Relaxed structures: Pm-3m MgAg(110) on Fm-3m CaO(100)

3 cells of MgAg(110) on 4 of CaO(100), with [1-10] along [001]; the film is strained by +3.1% and −2.8% in the plane and +0.6% along its normal. The learned potential PET-MAD placed the film on the substrate, for up to three pairs of terminations. DFT then relaxed up to 6 Å on each side of the interface, with the rest of the substrate held and the rest of the film rigid, and the same atoms of each slab alone.

The interface (15 Ag, 32 Ca, 15 Mg and 32 O atoms), relaxed in r2SCAN+rVV10:
94
Lattice="3.3892 3.3892 0 -6.7783 6.7783 0 0 0 43.2" pbc="T T F"
O -0.001 3.386 7.195
Ca -1.694 5.081 7.164
Ca 1.696 5.081 7.164
O -3.39 6.775 7.195
O -0.001 6.775 7.195
Ca -5.083 8.47 7.164
Ca -1.694 8.47 7.164
O -3.39 10.165 7.195
O 1.694 1.694 9.54
Ca -3.388 3.388 9.53
Ca 0.001 3.388 9.53
O -1.695 5.084 9.54
O 1.694 5.084 9.54
Ca -6.778 6.777 9.53
Ca -3.389 6.777 9.53
O -1.695 8.473 9.54
O 0 0 11.921
Ca -1.695 1.695 11.921
Ca 1.695 1.695 11.921
O -3.389 3.389 11.921
O 0 3.389 11.921
Ca -5.084 5.084 11.921
Ca -1.695 5.084 11.921
O -3.389 6.778 11.921
Ca 0 0 14.318
O -1.695 1.695 14.318
O 1.695 1.695 14.318
Ca -3.389 3.389 14.318
Ca 0 3.389 14.318
O -5.084 5.084 14.318
O -1.695 5.084 14.318
Ca -3.389 6.778 14.318
O 0 0 16.714
Ca -1.695 1.695 16.714
Ca 1.695 1.695 16.714
O -3.389 3.389 16.714
O 0 3.389 16.714
Ca -5.084 5.084 16.714
Ca -1.695 5.084 16.714
O -3.389 6.778 16.714
Ca 0 0 19.111
O -1.695 1.695 19.111
O 1.695 1.695 19.111
Ca -3.389 3.389 19.111
Ca 0 3.389 19.111
O -5.084 5.084 19.111
O -1.695 5.084 19.111
Ca -3.389 6.778 19.111
O -0.004 0.004 21.502
Ca -1.695 1.695 21.472
O -3.386 3.386 21.502
O 0 3.389 21.473
Ca -5.084 5.084 21.492
Ca -1.706 5.095 21.505
O -3.389 6.778 21.519
Ca -5.073 8.462 21.505
O -1.695 1.695 23.727
O -5.084 5.084 23.709
Ca -0.001 3.389 23.781
Ca -0.007 6.784 23.925
Ca -3.384 10.161 23.925
Ca -3.39 6.778 23.954
O 1.642 1.746 24.065
O -1.643 5.032 24.066
Mg 1.363 2.024 26.222
Mg -1.367 4.755 26.223
Ag 1.694 5.082 26.586
Ag -0.615 7.391 26.971
Ag -2.781 9.558 26.973
Mg -3.392 6.779 27.193
Ag -0.004 3.389 28.512
Mg 2.774 4.002 29.071
Mg 0.609 6.167 29.069
Ag -2.13 5.517 29.153
Ag -4.654 8.041 29.153
Mg -1.697 8.473 29.252
Mg 1.126 2.26 31.46
Mg -1.133 4.519 31.46
Ag 1.691 5.084 31.46
Mg -3.393 6.779 31.46
Ag -0.568 7.343 31.46
Ag -2.828 9.603 31.46
Ag -0.004 3.391 33.824
Mg 2.821 3.953 33.756
Ag -2.263 5.651 33.824
Mg 0.562 6.213 33.756
Ag -4.523 7.91 33.824
Mg -1.698 8.472 33.756
Ag -1.688 1.704 36.013
Ag -3.947 3.963 36.013
Ag -6.207 6.222 36.013
Mg 1.134 2.268 36.185
Mg -1.126 4.527 36.185
Mg -3.385 6.787 36.185

The strained slab of Pm-3m MgAg(110) alone (15 Ag and 15 Mg atoms), relaxed in r2SCAN+rVV10:
30
Lattice="3.3892 3.3892 0 -6.7783 6.7783 0 0 0 23.04" pbc="T T F"
Mg 1.119 2.259 6.75
Mg -1.14 4.518 6.75
Mg -3.4 6.777 6.75
Ag 1.685 5.083 6.926
Ag -0.575 7.342 6.926
Ag -2.834 9.602 6.926
Ag -0.016 3.383 9.158
Mg 2.809 3.948 9.189
Ag -2.275 5.642 9.158
Mg 0.549 6.207 9.189
Ag -4.535 7.902 9.158
Mg -1.71 8.466 9.189
Mg 1.111 2.251 11.518
Mg -1.148 4.51 11.518
Ag 1.676 5.075 11.518
Mg -3.408 6.769 11.518
Ag -0.583 7.334 11.518
Ag -2.843 9.594 11.518
Mg 2.806 3.944 13.814
Mg 0.547 6.204 13.814
Mg -1.713 8.463 13.814
Ag -0.019 3.382 13.882
Ag -2.278 5.641 13.882
Ag -4.538 7.901 13.882
Ag 1.686 5.084 16.071
Ag -0.573 7.343 16.071
Ag -2.832 9.602 16.071
Mg 1.119 2.259 16.243
Mg -1.141 4.518 16.243
Mg -3.4 6.777 16.243
